Relaxed structures: amorphous Si0.6Nd0.4O1.8 on 4H-SiC

The learned potential PET-MAD made the insulator by melting and quenching. DFT then relaxed each cell, the stacks only partly.

A periodic stack with two interfaces, and hydrogen caps where the channel is cut (C120H24Nd14O75Si141), relaxed in r2SCAN:
374
Lattice="9.2284 5.328 0 -9.2284 5.328 0 0 0 45.5995" pbc="T T T"
Si 4.591 2.668 0.028
Si -6.182 5.352 0.042
Si -1.542 2.645 0.056
Si -1.546 8.013 0.067
Si 1.546 8.05 0.054
Si 6.115 5.335 0.169
C 1.477 4.463 0.51
C -0.013 1.787 0.644
C 3.048 1.805 0.622
C -4.644 4.423 0.614
C 4.556 4.441 0.595
C -7.716 4.485 0.648
C -1.587 4.452 0.561
C -3.088 7.11 0.635
C -0.002 7.126 0.621
C 3.077 7.106 0.565
C -3.082 1.786 0.709
C 7.659 4.436 0.671
Si 0.002 1.778 2.512
Si 3.067 1.785 2.508
Si -4.619 4.431 2.511
Si -1.545 4.441 2.496
Si 1.526 4.445 2.453
Si 4.594 4.435 2.506
Si -7.693 4.454 2.523
Si -3.079 7.103 2.524
Si 0.004 7.103 2.516
Si 3.081 7.099 2.482
Si -1.539 9.765 2.541
Si -3.077 1.781 2.557
C -1.538 0.888 3.142
C 1.538 0.888 3.142
C -6.152 3.552 3.142
C -3.076 3.552 3.142
C 0 3.552 3.142
C 3.076 3.552 3.142
C 6.152 3.552 3.142
C -4.614 6.216 3.142
C -1.538 6.216 3.142
C 1.538 6.216 3.142
C 4.614 6.216 3.142
C 0 8.88 3.142
Si -1.538 0.888 5.036
Si 1.538 0.888 5.036
Si -6.152 3.552 5.036
Si -3.076 3.552 5.036
Si 0 3.552 5.036
Si 3.076 3.552 5.036
Si 6.152 3.552 5.036
Si -4.614 6.216 5.036
Si -1.538 6.216 5.036
Si 1.538 6.216 5.036
Si 4.614 6.216 5.036
Si 0 8.88 5.036
C -3.076 1.776 5.666
C 0 1.776 5.666
C 3.076 1.776 5.666
C -7.69 4.44 5.666
C -4.614 4.44 5.666
C -1.538 4.44 5.666
C 1.538 4.44 5.666
C 4.614 4.44 5.666
C 7.69 4.44 5.666
C -3.076 7.104 5.666
C 0 7.104 5.666
C 3.076 7.104 5.666
Si -3.076 1.776 7.554
Si 0 1.776 7.554
Si 3.076 1.776 7.554
Si -7.69 4.44 7.554
Si -4.614 4.44 7.554
Si -1.538 4.44 7.554
Si 1.538 4.44 7.554
Si 4.614 4.44 7.554
Si 7.69 4.44 7.554
Si -3.076 7.104 7.554
Si 0 7.104 7.554
Si 3.076 7.104 7.554
C 0 0 8.178
C -4.614 2.664 8.178
C -1.538 2.664 8.178
C 1.538 2.664 8.178
C 4.614 2.664 8.178
C -6.152 5.328 8.178
C -3.076 5.328 8.178
C 0 5.328 8.178
C 3.076 5.328 8.178
C 6.152 5.328 8.178
C -1.538 7.992 8.178
C 1.538 7.992 8.178
Si 0 0 10.071
Si -4.614 2.664 10.071
Si -1.538 2.664 10.071
Si 1.538 2.664 10.071
Si 4.614 2.664 10.071
Si -6.152 5.328 10.071
Si -3.076 5.328 10.071
Si 0 5.328 10.071
Si 3.076 5.328 10.071
Si 6.152 5.328 10.071
Si -1.538 7.992 10.071
Si 1.538 7.992 10.071
C -3.076 1.776 10.702
C 0 1.776 10.702
C 3.076 1.776 10.702
C -7.69 4.44 10.702
C -4.614 4.44 10.702
C -1.538 4.44 10.702
C 1.538 4.44 10.702
C 4.614 4.44 10.702
C 7.69 4.44 10.702
C -3.076 7.104 10.702
C 0 7.104 10.702
C 3.076 7.104 10.702
H -3.076 1.776 11.772
H 0 1.776 11.772
H 3.076 1.776 11.772
H -7.69 4.44 11.772
H -4.614 4.44 11.772
H -1.538 4.44 11.772
H 1.538 4.44 11.772
H 4.614 4.44 11.772
H 7.69 4.44 11.772
H -3.076 7.104 11.772
H 0 7.104 11.772
H 3.076 7.104 11.772
H -3.076 1.776 15.632
H 0 1.776 15.632
H 3.076 1.776 15.632
H -7.69 4.44 15.632
H -4.614 4.44 15.632
H -1.538 4.44 15.632
H 1.538 4.44 15.632
H 4.614 4.44 15.632
H 7.69 4.44 15.632
H -3.076 7.104 15.632
H 0 7.104 15.632
H 3.076 7.104 15.632
C -3.076 1.776 16.702
C 0 1.776 16.702
C 3.076 1.776 16.702
C -7.69 4.44 16.702
C -4.614 4.44 16.702
C -1.538 4.44 16.702
C 1.538 4.44 16.702
C 4.614 4.44 16.702
C 7.69 4.44 16.702
C -3.076 7.104 16.702
C 0 7.104 16.702
C 3.076 7.104 16.702
Si 0 0 17.333
Si -4.614 2.664 17.333
Si -1.538 2.664 17.333
Si 1.538 2.664 17.333
Si 4.614 2.664 17.333
Si -6.152 5.328 17.333
Si -3.076 5.328 17.333
Si 0 5.328 17.333
Si 3.076 5.328 17.333
Si 6.152 5.328 17.333
Si -1.538 7.992 17.333
Si 1.538 7.992 17.333
C 0 0 19.227
C -4.614 2.664 19.227
C -1.538 2.664 19.227
C 1.538 2.664 19.227
C 4.614 2.664 19.227
C -6.152 5.328 19.227
C -3.076 5.328 19.227
C 0 5.328 19.227
C 3.076 5.328 19.227
C 6.152 5.328 19.227
C -1.538 7.992 19.227
C 1.538 7.992 19.227
Si -3.076 1.776 19.85
Si 0 1.776 19.85
Si 3.076 1.776 19.85
Si -7.69 4.44 19.85
Si -4.614 4.44 19.85
Si -1.538 4.44 19.85
Si 1.538 4.44 19.85
Si 4.614 4.44 19.85
Si 7.69 4.44 19.85
Si -3.076 7.104 19.85
Si 0 7.104 19.85
Si 3.076 7.104 19.85
C -3.076 1.776 21.738
C 0 1.776 21.738
C 3.076 1.776 21.738
C -7.69 4.44 21.738
C -4.614 4.44 21.738
C -1.538 4.44 21.738
C 1.538 4.44 21.738
C 4.614 4.44 21.738
C 7.69 4.44 21.738
C -3.076 7.104 21.738
C 0 7.104 21.738
C 3.076 7.104 21.738
Si -1.538 0.888 22.368
Si 1.538 0.888 22.368
Si -6.152 3.552 22.368
Si -3.076 3.552 22.368
Si 0 3.552 22.368
Si 3.076 3.552 22.368
Si 6.152 3.552 22.368
Si -4.614 6.216 22.368
Si -1.538 6.216 22.368
Si 1.538 6.216 22.368
Si 4.614 6.216 22.368
Si 0 8.88 22.368
C -1.538 0.888 24.262
C 1.538 0.888 24.262
C -6.152 3.552 24.262
C -3.076 3.552 24.262
C 0 3.552 24.262
C 3.076 3.552 24.262
C 6.152 3.552 24.262
C -4.614 6.216 24.262
C -1.538 6.216 24.262
C 1.538 6.216 24.262
C 4.614 6.216 24.262
C 0 8.88 24.262
Si -3.076 1.782 24.917
Si 0.005 1.764 24.914
Si 3.087 1.784 24.909
Si -7.69 4.442 24.855
Si -4.607 4.434 24.884
Si -1.538 4.436 24.893
Si 1.544 4.433 24.851
Si 4.625 4.43 24.909
Si -3.078 7.102 24.932
Si -0.008 7.102 24.861
Si 3.085 7.098 24.871
Si -1.53 9.766 24.933
C -7.662 4.43 26.715
C 1.567 4.424 26.708
C 0 7.091 26.729
C 0.034 1.739 26.833
C -3.069 1.792 26.818
C -4.596 4.419 26.76
C -1.512 4.422 26.776
C 4.655 4.423 26.806
C -6.119 7.119 26.834
C -3.07 7.08 26.833
C 3.094 7.079 26.767
C -1.501 9.752 26.864
Si 1.536 7.964 27.25
Si -6.11 5.325 27.302
Si 0.025 5.319 27.272
Si 3.116 5.298 27.326
Si 1.556 2.667 27.394
Si 4.606 7.992 27.429
Si -1.505 2.651 27.461
Si -3.056 5.28 27.453
Si 6.182 5.344 27.46
Si -1.529 7.945 27.479
Si 0.06 10.615 27.467
Si -4.563 7.995 27.559
O 0.289 5.324 28.933
O 1.502 8.106 28.907
O 1.558 2.954 29.048
O -3.11 5.091 29.043
O -6.205 5.203 28.963
O 2.98 5.184 29.006
O -1.392 2.638 29.052
O -8.805 5.11 29.144
O 6.141 5.411 29.058
O -1.45 7.786 29.084
O 4.402 7.999 29.083
O -4.527 8.036 29.205
Si -7.435 4.295 29.524
Si 1.587 4.494 29.555
Si 3.931 8.184 30.62
Nd -0.201 6.987 30.721
Nd 5.101 4.783 30.824
Nd -3.793 6.348 30.802
O 2.465 9.038 30.904
Nd -1.904 3.309 31.043
O 1.416 4.834 31.091
O -1.693 5.563 31.389
O 3.805 6.793 31.43
O -4.219 3.733 31.482
O -2.562 8.305 31.774
O 6.686 6.265 32.052
O 3.864 3.579 32.841
O -0.266 3.26 32.871
O -4.888 6.257 32.893
O -0.211 8.211 32.984
Si -1.841 8.326 33.206
Nd 1.744 4.435 33.272
Si 6.727 5.933 33.619
Nd 3.902 8.039 33.596
O 1.772 6.647 33.687
Si -5.339 7.515 33.716
O 7.017 4.357 34.034
O -2.179 7.113 34.228
Si 0.956 7.97 34.211
O 2.048 9.13 34.186
Si -0.851 2.874 34.311
O 5.335 6.291 34.34
O -1.26 1.322 34.419
O 2.353 2.156 34.361
O -2.201 3.819 34.496
O -4.47 7.763 35.144
O 0.297 3.175 35.43
Si -2.986 7.211 35.629
O 0.25 7.779 35.646
Si 1.866 2.772 35.818
O -4.485 3.621 35.833
Si -2.93 4.144 35.918
O 2.508 4.239 35.951
O 3.507 6.653 36.233
Nd 4.914 4.782 36.261
O -2.959 5.719 36.277
O -2.539 8.282 36.741
O 2.163 1.689 36.978
O -2.112 3.291 36.983
Si 3.941 8.008 36.983
Nd -0.512 9.584 37.05
O 6.933 5.968 37.403
Nd 1.364 6.215 37.425
O 2.543 8.598 37.452
Si -2.556 2.103 38.043
O 5.043 7.685 38.15
O 4.305 4.368 38.356
Si 1.497 1.559 38.49
O 0.639 2.929 38.479
O -0.072 7.99 38.532
O -8.482 5.481 38.59
O -0.695 5.072 38.937
O -1.747 2.56 39.389
Si -0.442 3.588 39.53
O 2.097 6.379 39.454
Nd -1.834 6.967 39.456
O -4.27 7.341 39.462
Si 4.945 3.715 39.63
O -5.257 4.829 39.63
Nd 2.089 8.789 39.677
O 2.445 1.667 39.837
O 6.541 3.875 39.981
Si -5.33 6.293 40.169
O 0.208 3.57 41.013
O 4.219 4.106 41.052
Nd 2.243 5.382 41.523
O 2.745 7.73 41.739
O 1.113 9.796 41.744
O -5.011 6.395 41.776
O -2.126 6.878 41.808
O 6.726 6.413 41.966
O 0.322 7.263 42.08
Nd 0.245 1.417 42.331
Nd 6.212 3.994 42.292
Si 1.5 8.41 42.482
Si -0.989 6.81 42.951
Si -4.738 6.252 43.336
Si 6.275 6.989 43.38
O 2.987 5.333 43.808
O -4.25 2.51 43.932
O 1.396 2.551 43.883
O -3.398 5.496 43.93
O -0.424 5.588 43.884
O -4.569 7.812 43.935
O -1.646 2.469 43.991
O 9.017 5.333 44.002
O -6.016 5.487 43.995
O -1.527 8.001 43.983
O 6.082 5.491 44.127
O 1.566 8.265 44.062
Si 3.017 5.34 45.41
Si 1.489 2.664 45.491
Si -0.078 5.374 45.525
Si -3.147 5.341 45.584
Si 9.175 5.345 45.589
Si 4.639 7.969 45.574

A periodic stack with two interfaces, and hydrogen caps where the channel is cut (C120H24Nd14O75Si141), relaxed in r2SCAN:
374
Lattice="9.2284 5.328 0 -9.2284 5.328 0 0 0 44.9849" pbc="T T T"
Si -1.559 2.706 0.009
Si 4.633 2.758 0.042
Si -3.04 5.277 0.038
Si 6.138 5.348 0.033
Si 0.044 5.402 0.037
Si -1.535 8.001 0.041
Si 1.542 8.044 0.074
C -3.088 1.801 0.624
C -0.021 1.795 0.598
C 3.094 1.82 0.592
C -4.599 4.435 0.616
C -7.66 4.5 0.58
C -1.483 4.476 0.636
C 1.554 4.457 0.562
C 7.694 4.455 0.593
C -3.08 7.092 0.587
C 3.058 7.092 0.606
C 4.625 4.483 0.701
C 0.009 7.145 0.688
Si -3.079 1.778 2.512
Si -0.005 1.776 2.491
Si 3.077 1.782 2.492
Si -4.615 4.437 2.508
Si -1.523 4.444 2.527
Si 1.543 4.442 2.49
Si 4.612 4.449 2.545
Si 7.694 4.444 2.5
Si -7.683 4.457 2.491
Si -3.08 7.099 2.51
Si 0.002 7.109 2.549
Si 3.073 7.095 2.508
C -1.538 0.888 3.142
C 1.538 0.888 3.142
C -6.152 3.552 3.142
C -3.076 3.552 3.142
C 0 3.552 3.142
C 3.076 3.552 3.142
C 6.152 3.552 3.142
C -4.614 6.216 3.142
C -1.538 6.216 3.142
C 1.538 6.216 3.142
C 4.614 6.216 3.142
C 0 8.88 3.142
Si -1.538 0.888 5.036
Si 1.538 0.888 5.036
Si -6.152 3.552 5.036
Si -3.076 3.552 5.036
Si 0 3.552 5.036
Si 3.076 3.552 5.036
Si 6.152 3.552 5.036
Si -4.614 6.216 5.036
Si -1.538 6.216 5.036
Si 1.538 6.216 5.036
Si 4.614 6.216 5.036
Si 0 8.88 5.036
C -3.076 1.776 5.666
C 0 1.776 5.666
C 3.076 1.776 5.666
C -7.69 4.44 5.666
C -4.614 4.44 5.666
C -1.538 4.44 5.666
C 1.538 4.44 5.666
C 4.614 4.44 5.666
C 7.69 4.44 5.666
C -3.076 7.104 5.666
C 0 7.104 5.666
C 3.076 7.104 5.666
Si -3.076 1.776 7.554
Si 0 1.776 7.554
Si 3.076 1.776 7.554
Si -7.69 4.44 7.554
Si -4.614 4.44 7.554
Si -1.538 4.44 7.554
Si 1.538 4.44 7.554
Si 4.614 4.44 7.554
Si 7.69 4.44 7.554
Si -3.076 7.104 7.554
Si 0 7.104 7.554
Si 3.076 7.104 7.554
C 0 0 8.178
C -4.614 2.664 8.178
C -1.538 2.664 8.178
C 1.538 2.664 8.178
C 4.614 2.664 8.178
C -6.152 5.328 8.178
C -3.076 5.328 8.178
C 0 5.328 8.178
C 3.076 5.328 8.178
C 6.152 5.328 8.178
C -1.538 7.992 8.178
C 1.538 7.992 8.178
Si 0 0 10.071
Si -4.614 2.664 10.071
Si -1.538 2.664 10.071
Si 1.538 2.664 10.071
Si 4.614 2.664 10.071
Si -6.152 5.328 10.071
Si -3.076 5.328 10.071
Si 0 5.328 10.071
Si 3.076 5.328 10.071
Si 6.152 5.328 10.071
Si -1.538 7.992 10.071
Si 1.538 7.992 10.071
C -3.076 1.776 10.702
C 0 1.776 10.702
C 3.076 1.776 10.702
C -7.69 4.44 10.702
C -4.614 4.44 10.702
C -1.538 4.44 10.702
C 1.538 4.44 10.702
C 4.614 4.44 10.702
C 7.69 4.44 10.702
C -3.076 7.104 10.702
C 0 7.104 10.702
C 3.076 7.104 10.702
H -3.076 1.776 11.772
H 0 1.776 11.772
H 3.076 1.776 11.772
H -7.69 4.44 11.772
H -4.614 4.44 11.772
H -1.538 4.44 11.772
H 1.538 4.44 11.772
H 4.614 4.44 11.772
H 7.69 4.44 11.772
H -3.076 7.104 11.772
H 0 7.104 11.772
H 3.076 7.104 11.772
H -3.076 1.776 15.632
H 0 1.776 15.632
H 3.076 1.776 15.632
H -7.69 4.44 15.632
H -4.614 4.44 15.632
H -1.538 4.44 15.632
H 1.538 4.44 15.632
H 4.614 4.44 15.632
H 7.69 4.44 15.632
H -3.076 7.104 15.632
H 0 7.104 15.632
H 3.076 7.104 15.632
C -3.076 1.776 16.702
C 0 1.776 16.702
C 3.076 1.776 16.702
C -7.69 4.44 16.702
C -4.614 4.44 16.702
C -1.538 4.44 16.702
C 1.538 4.44 16.702
C 4.614 4.44 16.702
C 7.69 4.44 16.702
C -3.076 7.104 16.702
C 0 7.104 16.702
C 3.076 7.104 16.702
Si 0 0 17.333
Si -4.614 2.664 17.333
Si -1.538 2.664 17.333
Si 1.538 2.664 17.333
Si 4.614 2.664 17.333
Si -6.152 5.328 17.333
Si -3.076 5.328 17.333
Si 0 5.328 17.333
Si 3.076 5.328 17.333
Si 6.152 5.328 17.333
Si -1.538 7.992 17.333
Si 1.538 7.992 17.333
C 0 0 19.227
C -4.614 2.664 19.227
C -1.538 2.664 19.227
C 1.538 2.664 19.227
C 4.614 2.664 19.227
C -6.152 5.328 19.227
C -3.076 5.328 19.227
C 0 5.328 19.227
C 3.076 5.328 19.227
C 6.152 5.328 19.227
C -1.538 7.992 19.227
C 1.538 7.992 19.227
Si -3.076 1.776 19.85
Si 0 1.776 19.85
Si 3.076 1.776 19.85
Si -7.69 4.44 19.85
Si -4.614 4.44 19.85
Si -1.538 4.44 19.85
Si 1.538 4.44 19.85
Si 4.614 4.44 19.85
Si 7.69 4.44 19.85
Si -3.076 7.104 19.85
Si 0 7.104 19.85
Si 3.076 7.104 19.85
C -3.076 1.776 21.738
C 0 1.776 21.738
C 3.076 1.776 21.738
C -7.69 4.44 21.738
C -4.614 4.44 21.738
C -1.538 4.44 21.738
C 1.538 4.44 21.738
C 4.614 4.44 21.738
C 7.69 4.44 21.738
C -3.076 7.104 21.738
C 0 7.104 21.738
C 3.076 7.104 21.738
Si -1.538 0.888 22.369
Si 1.538 0.888 22.369
Si -6.152 3.552 22.369
Si -3.076 3.552 22.369
Si 0 3.552 22.369
Si 3.076 3.552 22.369
Si 6.152 3.552 22.369
Si -4.614 6.216 22.369
Si -1.538 6.216 22.369
Si 1.538 6.216 22.369
Si 4.614 6.216 22.369
Si 0 8.88 22.369
C -1.538 0.888 24.262
C 1.538 0.888 24.262
C -6.152 3.552 24.262
C -3.076 3.552 24.262
C 0 3.552 24.262
C 3.076 3.552 24.262
C 6.152 3.552 24.262
C -4.614 6.216 24.262
C -1.538 6.216 24.262
C 1.538 6.216 24.262
C 4.614 6.216 24.262
C 0 8.88 24.262
Si -0.005 1.769 24.873
Si -4.615 4.425 24.926
Si -1.54 4.439 24.859
Si 1.542 4.445 24.887
Si 4.626 4.432 24.925
Si -6.15 7.1 24.86
Si -3.088 7.097 24.915
Si 0.003 7.098 24.9
Si 3.075 7.1 24.899
Si 6.146 7.099 24.903
Si -1.536 9.759 24.899
Si 1.53 9.769 24.897
C -0.023 1.759 26.747
C -1.545 4.428 26.698
C -6.166 7.082 26.701
C 1.549 4.438 26.782
C -3.114 7.067 26.838
C 0.002 7.077 26.806
C 3.06 7.081 26.785
C 6.141 7.079 26.801
C -1.525 9.722 26.789
C 1.514 9.762 26.793
C -4.628 4.388 26.876
C 4.65 4.412 26.864
Si 1.519 2.648 27.294
Si -1.547 2.666 27.338
Si -6.181 5.32 27.38
Si -3.061 5.273 27.431
Si -0.015 5.283 27.375
Si 3.097 5.307 27.42
Si 9.207 5.33 27.43
Si -1.553 7.936 27.402
Si 1.535 7.991 27.409
Si 6.225 5.316 27.461
Si -4.677 7.941 27.464
Si 4.588 7.908 27.492
O 1.607 2.58 28.915
O -1.539 2.825 28.969
O -0.183 5.099 29.005
O -6.294 5.53 29.006
O -1.599 7.795 29.019
O 1.593 8.111 29.028
O -0.155 0.115 29.069
O 4.218 2.452 29.101
O -2.834 5.1 29.055
O 3.223 5.343 29.056
O 6.507 5.429 29.09
O 4.496 7.627 29.133
Si 2.806 1.714 29.593
Si -1.511 4.317 29.657
Si 7.806 5.47 30.12
Si 3.946 6.394 30.089
Si -1.306 7.853 30.592
Si 1.582 7.985 30.644
O 0.154 7.215 30.963
O -1.359 9.411 30.972
O 2.232 1.666 31.1
O 2.659 6.816 31.063
O -1.308 4.286 31.216
O 4.941 5.813 31.182
O -1.317 1.266 31.296
O -2.268 6.963 31.512
O 1.818 9.27 31.512
O -4.767 6.982 32.099
Nd 0.562 4.814 32.238
Si 2.959 2.108 32.469
O 2.757 3.718 32.646
Si -3.319 7.274 32.701
Si -0.98 1.46 32.897
O 6.031 3.538 33.031
Nd 4.515 5.131 33.209
O 0.027 2.692 33.261
O 8.781 5.396 33.532
O -2.419 1.764 33.735
Nd -7.546 4.421 33.691
O -6.695 6.615 33.794
O 0.52 7.527 33.773
O -3.05 6.538 34.095
O 1.103 5.064 34.544
Nd -1.478 8.75 34.691
Si 0.824 6.571 35.045
O -5.649 3.999 35.128
O 4.618 6.961 35.132
Si 6.254 6.675 35.202
O 6.153 5.065 35.267
Nd 1.382 2.751 35.467
O 3.631 3.046 35.746
Nd -4.698 6.155 35.804
O 0.439 9.56 35.818
O -0.553 6.678 35.93
O 2.111 7.149 35.877
Si 3.562 7.953 35.968
O -2.285 1.924 36.532
O -6.956 6.003 36.623
O -2.728 7.911 36.578
Si -1.778 6.679 37.04
Si -8.217 5.072 37.088
O -2.697 5.353 37.121
Nd 4.876 4.266 37.214
O -0.08 0.957 37.396
O 0.52 3.94 37.409
O 3.889 8.006 37.523
Si -1.612 1.184 37.889
O 2.894 5.191 38.044
O 6.903 5.09 38.215
O 1.167 9.378 38.358
Si 1.596 4.362 38.511
O -1.071 6.875 38.475
Nd 2.181 7.433 38.907
O -4.533 7.987 38.916
O -1.755 2.172 39.135
Nd -1.439 4.474 39.089
O 1.995 3.016 39.392
O 0.893 5.3 39.645
Nd -1.488 8.79 39.751
Si 3.461 2.554 39.919
O 8.969 5.187 40.561
O -5.963 6.407 40.588
O 3.183 8.22 40.941
O -2.391 5.434 41.05
O 3.677 3.605 41.226
O 0.17 7.639 41.172
O -0.807 3.575 41.33
O -3.381 3.122 41.412
O 6.157 3.914 41.358
O 4.764 6.088 41.39
Nd -1.74 1.09 41.616
Nd -7.558 4.781 41.644
Nd 1.424 4.245 41.8
Si 4.451 7.652 41.775
Nd -4.132 6.613 41.977
Si -2.191 4.102 42.117
Si 4.862 4.54 42.279
Si 0.017 7.321 42.714
O -0.032 0.073 43.27
O 1.46 2.636 43.309
O 3.297 5.12 43.276
O -5.917 5.463 43.291
O 0.143 5.722 43.302
O -1.771 2.861 43.376
O 4.818 3.044 43.414
O -2.924 5.091 43.368
O 5.985 5.361 43.39
O -1.383 7.83 43.376
O 4.34 7.93 43.368
O 1.324 8.069 43.399
Si -0.001 0.038 44.892
Si 1.522 2.657 44.913
Si 3.127 5.307 44.924
Si -6.089 5.383 44.915
Si 4.578 7.986 44.978
